Monoclinic Ru4TiO8 from first principles

This crystal was modelled from Al4TiO8 (C2/m; itself a constructed crystal) by replacing Al by Ru.

Structure relaxed by r2SCAN in our DFT code. Also run on that structure: rev-vdW-DF2 (VASP). Relaxed separately: PBEsol (our DFT code).

Computing times, on virtual CPUs of a shared AMD EPYC server
Method | k-points | One run
r2SCAN (our DFT code) | 10×10×10 | 3.1 min on 2 CPUs
r2SCAN (VASP) | 10×10×10 | not given
PBEsol (our DFT code) | 10×10×10 | 1.9 min on 2 CPUs
rev-vdW-DF2 (VASP) | 10×10×10 | not given
OFR2 (VASP) | 10×10×10 | not given
r2SCAN (our DFT code, second run) | 10×10×10 | 95 s on 2 CPUs
HSE06 (our DFT code) | 6×6×6 | 2.4 min on 6 CPUs
PBEsol+DMFT (w2dynamics) | 12×12×12 | not given
One run is the wall time to compute the 13-atom cell from scratch, at fixed geometry with those k-points, plus any analysis of its bands, orbitals and charges, which differs between methods. DMFT's k-points and times are for primitive cells, which can have fewer atoms, and one run covers its bands and all the iterations of its loop.

The density of states is a broadened average over interpolated bands, and can be 20% or more from the value at the Fermi level itself.

Property | r2SCAN | PBEsol | rev-vdW-DF2
Formation energy (eV/atom) | −1.305 | −1.192 | n/a
Volume per atom (Å³) | 11.53 | 11.42 | n/a
Density of states within 0.4 eV of E_F (states/eV per atom) | 0.51 | 0.57 | 0.58

It has no band gap in r2SCAN, and the states at the Fermi level are mainly Ru d. The machine-learned potential MACE-MPA-0 has no result, as it relaxes the crystal to another structure. Dynamical mean-field theory (PBEsol+DMFT in w2dynamics; U = 4.8 eV and J = 0.62 eV on Ru d; U = 4.6 eV and J = 0.57 eV on Ti d; a static U of 8 eV on O p) describes the paramagnet at 600 K. Such results depend on U and J, and some true Mott insulators stay metals. The paramagnet is a Fermi liquid. It has a mass enhancement of 1.4 and no large unscreened d moment. These are doubtful, since the loop parted the Ru sites' d counts by 0.3 electrons, which may be an artefact of its fixed density.

The crystal is monoclinic (C2/m). Its primitive cell in POSCAR format:
Ru4TiO8
1.0
0 -2.8079 0
-6.3603 1.404 0.3357
-0.3336 1.404 -8.3769
O Ru Ti
8 4 1
Direct
0.9031 0.4574 0.3488
0.0969 0.5426 0.6512
0.8294 0.8736 0.7852
0.1706 0.1264 0.2148
0.6369 0.8391 0.4347
0.3631 0.1609 0.5653
0.5633 0.1915 0.935
0.4367 0.8085 0.065
0.77 0.1603 0.3797
0.23 0.8397 0.6203
0.5544 0.3665 0.7424
0.4456 0.6335 0.2576
0 0 0